Relaxed structures from a DFT study of interstitial H in amorphous Ga2O3

They can include metastable forms and reference structures, such as a clean host or a free molecule. Learned potentials proposed many of the starting structures, and made any amorphous part.

A periodic cell (Ga72HO108, charge -1), relaxed in r2SCAN:
181
Lattice="12.9476 0 0 0 12.9476 0 0 0 12.9476" pbc="T T T"
Ga 2.121 1.121 0.087
Ga 2.084 8.817 0.143
O 12.285 5.964 0.193
O 2.679 7.069 0.228
O 10.467 0.486 0.416
O 5.967 11.582 0.403
Ga 9.294 4.975 0.495
Ga 6.48 5.904 0.478
O 4.183 9.662 0.521
Ga 12.356 10.063 0.51
O 0.403 0.868 0.777
O 8.031 9.54 0.824
Ga 6.123 9.717 0.843
O 0.204 3.555 0.986
Ga 6.984 2.656 1.088
O 10.455 3.675 1.089
O 3.572 3.869 1.056
O 7.608 4.551 1.052
Ga 3.209 11.121 1.158
O 9.6 6.656 1.336
O 5.54 1.352 1.366
Ga 3.547 5.721 1.394
Ga 10.042 1.929 1.493
Ga 11.451 6.947 1.521
O 6.72 7.316 1.666
O 11.911 8.665 1.666
O 1.817 9.957 1.655
O 2.676 1.526 1.843
Ga 5.598 12.582 1.934
Ga 8.449 8.025 2.002
H 9.734 9.078 1.976
Ga 4.25 2.529 2.163
O 11.909 11.079 2.16
Ga 0.167 1.932 2.278
O 8.361 1.964 2.305
Ga 0.415 4.775 2.336
O 2.063 5.603 2.543
O 3.886 12.088 2.597
O 5.923 3.389 2.675
O 5.967 9.677 2.702
O 11.318 1.575 2.815
O 4.812 5.994 2.822
Ga 10.752 9.791 2.947
O 12.179 6.071 2.999
Ga 5.365 7.886 3.048
O 3.516 8.132 3.022
O 6.912 12.247 3.177
O 0.864 0.52 3.429
Ga 2.758 0.515 3.507
O 0.389 3.328 3.549
Ga 12.909 11.873 3.466
Ga 7.809 0.839 3.606
Ga 6.097 4.907 3.625
Ga 2.287 9.437 3.593
O 9.223 10.863 3.736
O 8.11 8.452 3.81
Ga 7.381 10.342 3.829
O 3.97 1.988 3.944
Ga 2.6 6.716 3.896
O 1.27 7.972 4.167
O 11.257 8.543 4.2
O 1.393 10.915 4.214
O 7.679 5.605 4.265
Ga 10.693 1.972 4.498
O 10.113 3.681 4.467
Ga 12.626 7.165 4.495
O 9.351 0.703 4.682
O 11.601 11.941 4.773
O 5.654 7.582 4.896
O 6.916 1.743 4.979
Ga 5.25 2.53 5.144
Ga 7.58 7.307 5.147
Ga 0.117 3.574 5.315
O 5.469 4.4 5.343
Ga 9.057 4.814 5.312
O 3.437 9.785 5.282
Ga 9.751 11.709 5.312
O 2.768 0.089 5.402
O 0.525 5.473 5.39
O 3.114 5.933 5.422
O 6.493 10.193 5.474
O 9.506 6.703 5.766
O 12.004 1.618 5.877
Ga 10.507 8.325 5.864
Ga 2.357 11.238 5.872
Ga 4.982 9.042 6.086
O 1.722 3.139 6.186
O 8.034 12.28 6.188
Ga 8.175 1.15 6.339
O 12.1 7.483 6.304
O 9.908 9.975 6.304
Ga 4.685 5.781 6.356
Ga 12.162 12.71 6.352
Ga 2.587 1.546 6.564
Ga 2.015 4.998 6.643
O 4.397 1.986 6.696
O 11.889 4.047 6.68
O 0.68 11.763 6.83
O 7.411 7.442 6.987
Ga 6.758 11.269 7.032
O 9.541 2.14 7.065
O 8.422 4.677 7.064
Ga 12.251 5.85 7.149
O 10.562 12.323 7.196
O 4.626 7.399 7.276
Ga 11.253 2.598 7.547
O 3.631 4.773 7.622
O 7.158 1.959 7.696
O 2.987 11.085 7.727
Ga 9.05 6.393 7.75
O 5.512 9.906 7.754
O 0.93 5.664 8.039
Ga 9.921 10.777 7.993
O 5.607 12.517 7.978
Ga 5.495 1.407 8.058
O 1.849 0.937 8.174
Ga 7.602 8.839 8.183
Ga 8.497 3.228 8.29
O 10.848 5.965 8.297
O 9.438 8.256 8.331
O 8.062 10.619 8.317
Ga 1.589 12.042 8.443
Ga 4.503 11.245 8.821
O 12.162 1.697 8.909
Ga 5.081 7.175 9.028
O 10.223 3.444 9.15
Ga 3.842 4.001 9.261
O 5.518 5.396 9.345
O 4.552 2.266 9.41
O 1.851 3.428 9.434
O 8.68 5.928 9.55
O 6.645 8.026 9.515
O 10.928 10.21 9.459
Ga 0.967 1.818 9.61
Ga 0.917 4.987 9.77
O 0.651 11.355 9.829
O 7.438 3.432 9.864
Ga 10.312 8.495 9.934
O 3.29 12.391 10.02
Ga 10.552 5.31 10.06
Ga 10.719 1.926 10.202
Ga 7.141 5.189 10.21
O 8.957 1.281 10.4
O 4.062 7.755 10.476
O 5.336 10.758 10.5
O 11.325 7.209 10.646
Ga 4.149 0.933 10.708
O 12.316 4.692 10.658
O 1.429 6.433 10.819
Ga 11.89 11.19 10.759
O 6.007 0.604 10.902
O 11.105 12.864 10.912
O 3.503 4.675 10.965
Ga 7.242 2.114 11.145
O 8.884 8.827 11.105
O 1.059 0.853 11.192
Ga 7.321 7.939 11.202
Ga 1.822 11.601 11.316
Ga 3.214 6.451 11.491
Ga 4.41 9.406 11.462
O 2.589 9.849 11.524
Ga 6.414 11.883 11.561
O 11.652 2.343 11.738
Ga 12.826 7.033 11.702
O 8.267 11.686 11.744
O 10.049 4.786 11.796
O 7.317 6.203 11.793
Ga 9.279 0.316 11.965
O 3.437 1.994 11.999
O 6.061 8.795 12.162
Ga 12.221 0.609 12.322
O 6.079 3.237 12.257
Ga 4.314 3.677 12.321
O 10.874 10.277 12.264
O 0.122 11.452 12.312
O 0.357 8.674 12.415
Ga 9.085 10.139 12.407
Ga 11.8 4.048 12.558
O 8.038 1.641 12.749
O 2.807 12.323 12.784
O 4.776 5.766 12.87

A periodic cell (Ga72HO108, charge -1), relaxed in HSE06:
181
Lattice="12.9476 0 0 0 12.9476 0 0 0 12.9476" pbc="T T T"
Ga 2.125 1.11 0.089
O 12.275 5.97 0.186
O 2.694 7.069 0.228
Ga 2.079 8.806 0.153
O 10.47 0.513 0.406
O 5.98 11.591 0.399
Ga 9.293 4.983 0.495
Ga 6.481 5.906 0.466
O 4.206 9.674 0.513
Ga 12.341 10.056 0.5
O 0.402 0.894 0.763
O 8.039 9.527 0.81
Ga 6.137 9.728 0.833
O 0.185 3.568 1.005
O 7.606 4.552 1.028
Ga 6.984 2.659 1.088
O 10.443 3.677 1.078
O 3.576 3.863 1.06
Ga 3.218 11.113 1.154
O 9.6 6.653 1.349
O 5.554 1.354 1.388
Ga 3.552 5.713 1.398
Ga 10.035 1.937 1.495
Ga 11.452 6.941 1.524
O 11.889 8.661 1.649
O 6.718 7.308 1.664
O 1.846 9.941 1.664
O 2.692 1.517 1.837
Ga 5.606 12.58 1.933
Ga 8.443 8.021 2.002
H 9.723 9.093 1.971
Ga 4.259 2.525 2.165
O 11.916 11.061 2.165
Ga 0.153 1.932 2.277
O 8.357 1.958 2.302
Ga 0.428 4.77 2.359
O 2.073 5.602 2.55
O 3.891 12.091 2.583
O 5.921 3.406 2.673
O 5.99 9.675 2.689
O 11.309 1.592 2.818
O 4.804 6.002 2.834
Ga 10.75 9.786 2.947
O 12.197 6.076 2.997
Ga 5.373 7.896 3.045
O 3.529 8.138 3.037
O 6.919 12.249 3.173
O 0.868 0.505 3.397
Ga 2.76 0.516 3.496
Ga 12.912 11.862 3.466
Ga 7.807 0.84 3.608
O 0.388 3.317 3.559
Ga 6.078 4.911 3.64
Ga 2.293 9.432 3.608
O 8.114 8.449 3.806
Ga 7.384 10.342 3.832
O 9.223 10.855 3.751
O 3.975 1.984 3.94
Ga 2.631 6.712 3.9
O 1.29 7.957 4.175
O 11.272 8.541 4.193
O 1.389 10.905 4.22
O 7.659 5.605 4.283
Ga 10.682 1.972 4.501
O 10.097 3.676 4.488
Ga 12.642 7.166 4.493
O 9.344 0.705 4.686
O 11.601 11.949 4.766
O 5.664 7.61 4.888
O 6.91 1.734 4.981
Ga 5.246 2.521 5.147
Ga 7.574 7.313 5.144
Ga 0.121 3.563 5.324
Ga 9.046 4.822 5.313
O 3.434 9.793 5.289
Ga 9.752 11.706 5.318
O 2.75 0.094 5.392
O 5.457 4.391 5.354
O 0.527 5.459 5.396
O 3.116 5.926 5.435
O 6.493 10.204 5.471
O 9.509 6.701 5.762
Ga 10.515 8.316 5.848
O 11.993 1.617 5.876
Ga 2.351 11.243 5.873
Ga 4.984 9.048 6.08
O 1.721 3.131 6.192
O 8.038 12.281 6.197
Ga 8.169 1.148 6.342
O 12.101 7.47 6.292
O 9.928 9.962 6.303
Ga 12.158 12.709 6.344
Ga 4.67 5.752 6.389
Ga 2.582 1.538 6.566
Ga 2.006 4.994 6.643
O 4.393 1.966 6.691
O 11.894 4.041 6.682
O 0.679 11.779 6.833
O 7.431 7.45 6.981
Ga 6.758 11.266 7.032
O 9.532 2.131 7.079
O 8.426 4.678 7.065
Ga 12.25 5.844 7.146
O 10.563 12.308 7.182
O 4.647 7.385 7.272
Ga 11.24 2.603 7.547
O 3.612 4.758 7.637
O 7.15 1.965 7.69
Ga 9.057 6.392 7.747
O 5.5 9.915 7.743
O 2.984 11.101 7.724
O 0.923 5.658 8.039
Ga 9.928 10.765 7.986
O 5.614 12.516 7.984
Ga 5.493 1.402 8.055
O 1.841 0.94 8.178
Ga 7.624 8.829 8.184
Ga 8.489 3.231 8.291
O 10.848 5.962 8.291
O 9.449 8.255 8.338
O 8.069 10.607 8.298
Ga 1.588 12.045 8.447
Ga 4.503 11.246 8.815
O 12.151 1.715 8.911
Ga 5.087 7.18 9.028
O 10.213 3.45 9.147
Ga 3.807 3.976 9.27
O 5.522 5.406 9.33
O 4.538 2.253 9.401
O 1.838 3.432 9.455
O 8.681 5.928 9.543
O 6.648 8.037 9.509
O 10.929 10.22 9.46
Ga 0.954 1.819 9.609
Ga 0.907 4.995 9.77
O 0.654 11.356 9.831
O 7.437 3.433 9.869
Ga 10.321 8.505 9.936
O 3.286 12.386 10.024
Ga 10.55 5.32 10.059
Ga 10.712 1.945 10.203
Ga 7.138 5.194 10.192
O 8.962 1.29 10.41
O 4.07 7.751 10.481
O 5.325 10.765 10.503
O 11.339 7.221 10.631
Ga 4.146 0.926 10.705
O 12.31 4.709 10.657
O 1.435 6.425 10.828
Ga 11.891 11.204 10.762
O 6.002 0.606 10.902
O 11.113 12.875 10.919
O 3.522 4.673 10.967
O 8.889 8.826 11.102
O 1.044 0.865 11.189
Ga 7.235 2.117 11.15
Ga 7.323 7.943 11.193
Ga 1.818 11.575 11.321
Ga 3.222 6.447 11.492
Ga 4.415 9.404 11.467
O 2.592 9.834 11.542
Ga 6.415 11.886 11.555
O 11.647 2.368 11.73
Ga 12.826 7.031 11.699
O 8.267 11.693 11.747
O 10.052 4.812 11.8
O 7.299 6.209 11.775
Ga 9.278 0.325 11.969
O 3.433 1.983 11.996
O 6.073 8.808 12.153
Ga 12.225 0.644 12.307
O 6.069 3.221 12.267
Ga 4.309 3.666 12.326
O 10.87 10.285 12.255
O 0.126 11.433 12.309
O 0.359 8.661 12.429
Ga 9.084 10.142 12.396
Ga 11.793 4.064 12.565
O 8.033 1.643 12.747
O 2.792 12.311 12.784
O 4.775 5.756 12.879

A periodic cell (Ga72HO108, charge -1), relaxed in r2SCAN:
181
Lattice="12.9476 0 0 0 12.9476 0 0 0 12.9476" pbc="T T T"
Ga 2.161 1.128 0.071
O 12.039 6.024 0.113
Ga 11.921 10.126 0.19
O 2.681 7.101 0.296
Ga 9.13 4.827 0.381
O 0.071 8.511 0.356
Ga 1.908 8.781 0.436
O 6.055 11.647 0.415
Ga 6.472 5.94 0.508
O 4.319 9.714 0.54
O 10.281 0.318 0.553
O 0.387 0.923 0.658
Ga 6.998 2.535 0.847
O 0.15 3.624 0.938
Ga 6.262 9.768 0.863
O 10.387 3.648 1.048
O 7.431 4.409 1.033
O 8.156 9.575 0.996
O 3.665 3.876 1.077
H 10.504 12.507 1.116
Ga 3.299 11.121 1.165
O 5.557 1.45 1.43
Ga 3.576 5.73 1.405
O 9.392 6.366 1.364
Ga 9.985 1.953 1.502
Ga 11.213 6.861 1.528
O 6.731 7.342 1.68
O 10.439 8.545 1.739
O 2.656 1.557 1.813
O 1.976 10.013 1.841
Ga 5.638 12.633 1.926
Ga 8.537 7.963 1.956
O 11.949 10.866 2.108
Ga 0.157 1.925 2.206
O 8.277 1.953 2.216
Ga 4.217 2.571 2.254
Ga 0.41 4.813 2.312
O 2.096 5.566 2.571
O 3.928 12.16 2.572
O 5.98 9.716 2.712
O 11.301 1.57 2.759
O 4.833 6.004 2.834
O 12.218 6.185 2.939
Ga 5.406 7.918 3.036
Ga 10.684 9.839 3.048
O 3.565 8.116 3.051
O 5.762 3.344 3.17
O 6.933 12.279 3.174
O 0.846 0.435 3.294
Ga 0.024 11.74 3.392
Ga 2.727 0.506 3.487
O 0.36 3.326 3.494
Ga 7.776 0.902 3.603
O 9.247 10.916 3.624
Ga 2.395 9.443 3.698
Ga 6.073 5.009 3.78
O 8.246 8.504 3.753
Ga 7.396 10.354 3.793
Ga 2.664 6.689 3.921
O 3.811 1.987 3.995
O 7.715 5.679 4.239
O 1.337 7.96 4.167
O 11.419 8.666 4.238
O 1.387 10.868 4.308
O 10.13 3.729 4.398
Ga 10.696 2.012 4.467
Ga 12.688 7.193 4.514
O 9.369 0.718 4.588
O 11.641 11.909 4.677
O 5.741 7.646 4.876
O 6.92 1.724 5.018
Ga 5.279 2.637 4.993
Ga 7.662 7.388 5.126
Ga 9.771 11.784 5.226
Ga 0.151 3.583 5.276
Ga 9.084 4.866 5.271
O 3.487 9.807 5.317
O 2.716 0.093 5.39
O 0.531 5.491 5.364
O 5.538 4.502 5.526
O 3.137 5.984 5.504
O 6.533 10.211 5.453
O 9.549 6.767 5.717
O 12.028 1.622 5.807
Ga 10.567 8.373 5.864
Ga 2.353 11.255 5.922
Ga 5.045 9.043 6.097
O 8.05 12.288 6.139
O 1.746 3.197 6.162
O 9.843 10 6.205
Ga 8.174 1.148 6.336
O 12.133 7.499 6.316
Ga 12.212 12.705 6.255
Ga 2.649 1.61 6.476
Ga 4.681 5.785 6.513
O 4.447 2.056 6.606
O 11.934 4.026 6.652
Ga 1.99 5.047 6.687
O 9.527 2.235 6.912
O 0.699 11.833 6.904
O 8.391 4.75 6.996
O 7.48 7.536 6.979
Ga 6.75 11.298 6.998
O 10.545 12.404 7.018
Ga 12.219 5.844 7.132
O 4.707 7.431 7.352
Ga 11.234 2.585 7.49
O 7.197 1.92 7.738
O 3.57 4.828 7.718
Ga 9.039 6.457 7.748
O 3.023 11.125 7.722
O 5.53 9.937 7.75
Ga 9.852 10.89 7.854
Ga 5.479 1.453 7.988
O 5.598 12.549 7.953
O 1.902 1.063 8.133
O 0.872 5.711 8.075
Ga 8.457 3.303 8.191
O 10.785 5.891 8.21
Ga 7.685 8.876 8.238
O 8.041 10.682 8.289
O 9.482 8.275 8.425
Ga 1.724 12.182 8.476
Ga 4.539 11.242 8.825
O 12.104 1.714 8.911
O 10.169 3.462 9.054
Ga 5.146 7.232 9.128
O 10.902 10.341 9.194
Ga 3.733 4.006 9.328
O 4.529 2.286 9.379
O 5.507 5.44 9.435
Ga 0.937 1.932 9.514
O 1.792 3.546 9.456
O 8.636 5.912 9.519
O 6.722 8.091 9.594
O 7.458 3.44 9.817
Ga 0.792 5.094 9.843
O 0.812 11.345 9.804
Ga 10.484 5.302 10.023
Ga 10.496 8.602 10.002
O 3.29 12.399 10
Ga 10.659 2.082 10.19
O 9.005 1.188 10.263
Ga 7.139 5.184 10.257
O 11.245 6.989 10.529
O 4.038 7.785 10.539
Ga 12.045 11.051 10.471
O 12.241 4.442 10.621
O 5.246 10.728 10.558
Ga 4.183 0.936 10.675
O 6.037 0.536 10.847
O 1.232 6.562 10.934
Ga 7.291 2.029 10.983
O 3.406 4.738 11.024
O 11.096 12.633 10.989
O 1.043 0.943 11.073
O 11.942 9.285 11.182
Ga 7.502 7.991 11.26
O 9.101 8.841 11.299
Ga 1.834 11.442 11.384
Ga 3.055 6.527 11.504
Ga 6.464 11.805 11.538
Ga 4.409 9.352 11.599
O 9.921 4.596 11.701
O 8.307 11.565 11.745
Ga 9.346 0.151 11.781
O 11.437 2.185 11.842
O 7.383 6.216 11.846
Ga 12.59 7.345 11.763
O 2.452 9.691 11.763
O 3.454 1.998 11.971
Ga 12.408 0.539 12.069
O 6.062 3.13 12.116
O 6.194 8.85 12.182
Ga 4.335 3.716 12.309
O 0.064 11.47 12.276
Ga 11.727 4.036 12.517
O 8.139 1.603 12.594
Ga 9.403 10.158 12.657
O 2.786 12.296 12.773
O 4.787 5.766 12.867

A periodic cell (Ga72HO108, charge -1), relaxed in HSE06:
181
Lattice="12.9476 0 0 0 12.9476 0 0 0 12.9476" pbc="T T T"
Ga 2.177 1.122 0.086
O 12.027 6.035 0.12
Ga 11.933 10.131 0.178
O 2.694 7.099 0.292
O 0.085 8.518 0.33
Ga 9.135 4.823 0.388
Ga 1.918 8.777 0.429
O 6.06 11.654 0.411
Ga 6.477 5.936 0.498
O 4.329 9.726 0.531
O 10.267 0.324 0.554
O 0.396 0.959 0.638
Ga 7.002 2.528 0.839
Ga 6.267 9.778 0.855
O 0.135 3.639 0.953
O 10.379 3.632 1.034
O 7.432 4.402 1.006
O 8.155 9.56 0.987
O 3.672 3.87 1.086
H 10.514 12.514 1.099
Ga 3.3 11.117 1.161
Ga 3.58 5.724 1.41
O 9.385 6.355 1.38
O 5.572 1.454 1.456
Ga 9.978 1.947 1.51
Ga 11.2 6.851 1.542
O 6.726 7.326 1.684
O 10.43 8.532 1.746
O 2.675 1.554 1.817
O 1.994 9.996 1.839
Ga 5.642 12.631 1.926
Ga 8.528 7.957 1.959
O 11.953 10.858 2.11
Ga 0.145 1.928 2.204
O 8.273 1.944 2.216
Ga 4.228 2.57 2.266
Ga 0.417 4.812 2.328
O 2.099 5.572 2.574
O 3.931 12.161 2.558
O 5.996 9.711 2.7
O 11.296 1.58 2.761
O 4.817 6.01 2.855
O 12.224 6.184 2.942
Ga 5.412 7.923 3.037
Ga 10.687 9.833 3.039
O 3.575 8.122 3.065
O 5.75 3.359 3.195
O 6.938 12.277 3.168
O 0.851 0.422 3.26
Ga 0.023 11.736 3.393
Ga 2.728 0.506 3.479
O 0.358 3.321 3.499
Ga 7.773 0.899 3.606
O 9.249 10.901 3.633
Ga 2.393 9.436 3.705
Ga 6.049 5.02 3.811
O 8.24 8.498 3.752
Ga 7.396 10.351 3.795
Ga 2.69 6.685 3.924
O 3.818 1.976 3.998
O 1.354 7.946 4.174
O 11.428 8.662 4.228
O 7.696 5.678 4.261
O 1.383 10.861 4.305
O 10.109 3.717 4.415
Ga 10.688 2.009 4.471
Ga 12.701 7.193 4.51
O 9.364 0.715 4.588
O 11.64 11.918 4.672
O 5.747 7.664 4.875
O 6.915 1.715 5.019
Ga 5.278 2.634 4.999
Ga 7.658 7.39 5.13
Ga 9.771 11.782 5.225
Ga 0.155 3.58 5.279
Ga 9.075 4.871 5.273
O 3.479 9.813 5.32
O 2.694 0.095 5.38
O 0.535 5.483 5.369
O 6.529 10.219 5.448
O 3.139 5.977 5.514
O 5.526 4.5 5.55
O 9.551 6.765 5.713
O 12.017 1.621 5.807
Ga 10.572 8.365 5.844
Ga 2.345 11.257 5.919
Ga 5.04 9.052 6.094
O 8.052 12.289 6.144
O 1.743 3.191 6.167
O 9.859 9.99 6.2
Ga 8.165 1.147 6.34
O 12.131 7.487 6.301
Ga 12.205 12.705 6.25
Ga 2.644 1.603 6.474
Ga 4.667 5.774 6.546
O 4.44 2.04 6.604
O 11.93 4.025 6.644
Ga 1.984 5.043 6.686
O 9.519 2.222 6.927
O 0.694 11.84 6.9
O 8.404 4.749 7.002
O 7.499 7.539 6.979
Ga 6.75 11.293 6.996
O 10.545 12.389 7.008
Ga 12.22 5.841 7.128
O 4.715 7.43 7.353
Ga 11.222 2.595 7.487
O 7.187 1.931 7.734
O 3.552 4.821 7.736
Ga 9.052 6.455 7.747
O 5.516 9.95 7.739
O 3.019 11.139 7.716
Ga 9.858 10.877 7.842
Ga 5.476 1.45 7.985
O 5.605 12.55 7.954
O 1.891 1.059 8.128
O 0.866 5.699 8.075
Ga 8.453 3.304 8.195
O 10.795 5.894 8.214
Ga 7.708 8.866 8.24
O 8.047 10.669 8.268
O 9.493 8.272 8.433
Ga 1.717 12.178 8.474
Ga 4.538 11.25 8.819
O 12.094 1.733 8.906
O 10.164 3.47 9.052
Ga 5.152 7.245 9.129
O 10.901 10.347 9.19
Ga 3.696 3.979 9.332
O 4.516 2.277 9.373
O 5.524 5.463 9.419
Ga 0.925 1.927 9.503
O 1.775 3.544 9.478
O 8.646 5.917 9.517
O 6.725 8.109 9.591
O 7.46 3.445 9.825
Ga 0.783 5.1 9.844
O 0.812 11.343 9.804
Ga 10.488 5.319 10.03
Ga 10.501 8.614 10.008
O 3.295 12.399 9.997
Ga 10.655 2.099 10.188
Ga 7.142 5.197 10.24
O 9.014 1.198 10.272
O 11.259 7.005 10.528
O 4.044 7.787 10.544
Ga 12.041 11.059 10.465
O 12.234 4.463 10.629
O 5.247 10.736 10.555
Ga 4.182 0.932 10.674
O 6.036 0.539 10.846
O 1.239 6.554 10.94
O 1.041 0.932 11.047
Ga 7.289 2.031 10.986
O 3.429 4.736 11.021
O 11.1 12.633 10.999
O 11.93 9.309 11.185
Ga 7.499 8 11.257
O 9.098 8.844 11.294
Ga 1.828 11.441 11.385
Ga 3.065 6.522 11.503
Ga 6.466 11.81 11.534
Ga 4.414 9.361 11.594
O 9.928 4.616 11.709
O 8.307 11.57 11.747
Ga 9.349 0.152 11.778
O 11.45 2.196 11.827
O 7.371 6.226 11.832
Ga 12.594 7.336 11.771
O 2.462 9.699 11.767
O 3.448 1.99 11.969
Ga 12.422 0.554 12.051
O 6.051 3.108 12.124
O 6.196 8.859 12.178
Ga 4.333 3.707 12.316
O 0.07 11.479 12.276
Ga 11.724 4.042 12.519
O 8.136 1.6 12.59
Ga 9.4 10.153 12.656
O 2.778 12.292 12.774
O 4.788 5.753 12.88

A periodic cell (Ga72HO108, charge -1), relaxed in r2SCAN:
181
Lattice="12.9476 0 0 0 12.9476 0 0 0 12.9476" pbc="T T T"
Ga 2.115 1.091 0.087
Ga 12.13 9.921 0.137
O 12.188 5.972 0.227
O 2.686 7.03 0.29
Ga 2.061 8.759 0.277
O 10.474 0.555 0.382
O 6.087 11.592 0.447
Ga 9.2 4.941 0.502
Ga 6.437 5.864 0.51
O 4.258 9.703 0.576
O 0.373 0.862 0.733
Ga 6.229 9.73 0.906
H 10.514 12.018 0.91
Ga 6.997 2.552 0.961
O 0.167 3.551 0.95
O 8.191 9.445 1.023
O 10.483 11.018 0.952
O 10.398 3.682 1.092
O 3.645 3.829 1.095
O 7.506 4.458 1.108
Ga 3.21 11.1 1.203
O 5.544 1.4 1.447
Ga 3.547 5.68 1.432
O 9.521 6.585 1.428
O 11.253 8.795 1.397
Ga 10.029 1.95 1.525
Ga 11.365 6.976 1.542
O 6.664 7.258 1.714
O 2.624 1.504 1.847
O 1.866 9.922 1.756
Ga 5.617 12.587 1.956
Ga 8.38 7.902 2.062
Ga 0.17 1.824 2.307
O 8.31 1.93 2.25
Ga 4.192 2.507 2.264
Ga 0.403 4.734 2.317
O 2.067 5.533 2.577
O 3.903 12.102 2.602
O 6.022 9.658 2.744
O 11.297 1.57 2.82
Ga 10.97 10.11 2.847
O 4.784 5.972 2.87
O 12.209 6.102 2.935
O 5.777 3.311 3.119
Ga 5.351 7.886 3.076
O 3.524 8.108 3.059
O 6.934 12.253 3.19
O 0.818 0.339 3.366
Ga 2.69 0.449 3.534
O 0.371 3.278 3.53
Ga 12.834 11.63 3.475
Ga 7.79 0.872 3.633
Ga 2.343 9.426 3.689
O 9.296 10.89 3.652
Ga 6.056 4.968 3.771
O 8.236 8.462 3.817
Ga 7.453 10.356 3.824
Ga 2.604 6.671 3.92
O 11.227 8.504 3.949
O 3.819 1.941 4.007
O 1.282 7.95 4.138
O 7.686 5.653 4.269
O 1.396 10.853 4.338
O 10.073 3.708 4.428
Ga 12.637 7.157 4.444
Ga 10.695 2.007 4.515
O 9.357 0.738 4.655
O 11.617 12.073 4.837
O 5.71 7.614 4.904
O 6.912 1.709 5.034
Ga 5.27 2.595 5.006
Ga 7.609 7.345 5.183
Ga 0.117 3.582 5.304
Ga 9.06 4.849 5.327
O 0.552 5.482 5.325
O 3.485 9.779 5.329
Ga 9.789 11.76 5.263
O 2.737 0.07 5.44
O 5.514 4.463 5.512
O 3.133 5.969 5.484
O 6.548 10.188 5.468
Ga 10.483 8.367 5.618
O 9.5 6.75 5.756
O 12.022 1.703 5.887
Ga 2.352 11.228 5.943
Ga 5.035 9.04 6.107
O 8.049 12.287 6.126
O 1.707 3.168 6.206
O 12.057 7.524 6.195
O 9.884 9.972 6.192
Ga 8.197 1.147 6.36
Ga 12.175 12.774 6.424
Ga 2.631 1.586 6.526
Ga 4.668 5.768 6.492
O 4.431 2.051 6.632
O 11.856 4.138 6.628
Ga 1.982 5.03 6.647
O 0.694 11.841 6.935
O 9.538 2.229 6.998
O 7.452 7.533 7.027
Ga 6.783 11.295 7.004
O 8.422 4.766 7.075
Ga 12.196 5.931 7.122
O 10.519 12.371 7.168
O 4.664 7.419 7.332
Ga 11.242 2.69 7.521
O 3.554 4.815 7.71
O 7.202 1.924 7.753
Ga 9.05 6.522 7.792
O 5.57 9.91 7.773
O 3.023 11.063 7.755
Ga 9.915 10.759 7.882
Ga 5.493 1.429 7.985
O 0.87 5.717 8.016
O 5.602 12.526 7.952
O 1.937 1.009 8.196
Ga 8.486 3.295 8.25
O 10.824 6.035 8.294
Ga 7.589 8.906 8.276
O 8.073 10.69 8.299
O 9.391 8.346 8.517
Ga 1.71 12.117 8.496
Ga 4.556 11.224 8.838
O 12.152 1.744 8.871
O 10.218 3.505 9.113
Ga 5.091 7.198 9.095
O 11.083 10.251 9.174
Ga 3.787 3.967 9.299
O 4.556 2.247 9.395
O 1.807 3.478 9.448
O 5.511 5.412 9.379
Ga 0.956 1.856 9.577
O 8.656 5.958 9.573
O 6.636 8.061 9.598
Ga 0.881 5.042 9.745
O 0.744 11.362 9.839
O 7.454 3.451 9.852
O 3.3 12.351 10.026
Ga 10.689 2.001 10.145
Ga 10.513 5.447 10.089
Ga 10.354 8.715 10.102
Ga 7.135 5.196 10.231
O 8.97 1.265 10.328
Ga 11.931 11.245 10.52
O 11.295 7.249 10.646
O 4.087 7.749 10.566
O 5.34 10.732 10.558
Ga 4.176 0.895 10.68
O 12.294 4.816 10.697
O 1.444 6.441 10.838
O 6.031 0.545 10.887
O 11.121 12.87 10.896
Ga 7.243 2.069 11.045
O 3.497 4.637 11.008
O 1.02 0.907 11.169
Ga 7.355 7.925 11.269
O 8.865 8.852 11.286
Ga 1.806 11.473 11.388
Ga 3.22 6.424 11.538
Ga 4.435 9.385 11.571
O 2.565 9.752 11.641
O 10.973 9.947 11.616
Ga 6.49 11.835 11.577
O 11.606 2.401 11.688
Ga 12.779 6.933 11.689
O 9.996 4.811 11.811
O 8.348 11.643 11.804
Ga 9.307 0.307 11.893
O 7.319 6.169 11.853
O 3.453 1.93 11.997
Ga 12.262 0.699 12.218
O 6.076 3.169 12.216
Ga 4.312 3.614 12.334
O 6.121 8.798 12.257
O 0.066 11.381 12.29
Ga 11.747 4.073 12.58
O 0.327 8.496 12.624
Ga 9.269 10.165 12.6
O 8.041 1.592 12.657
O 2.766 12.277 12.803
O 4.752 5.735 12.883
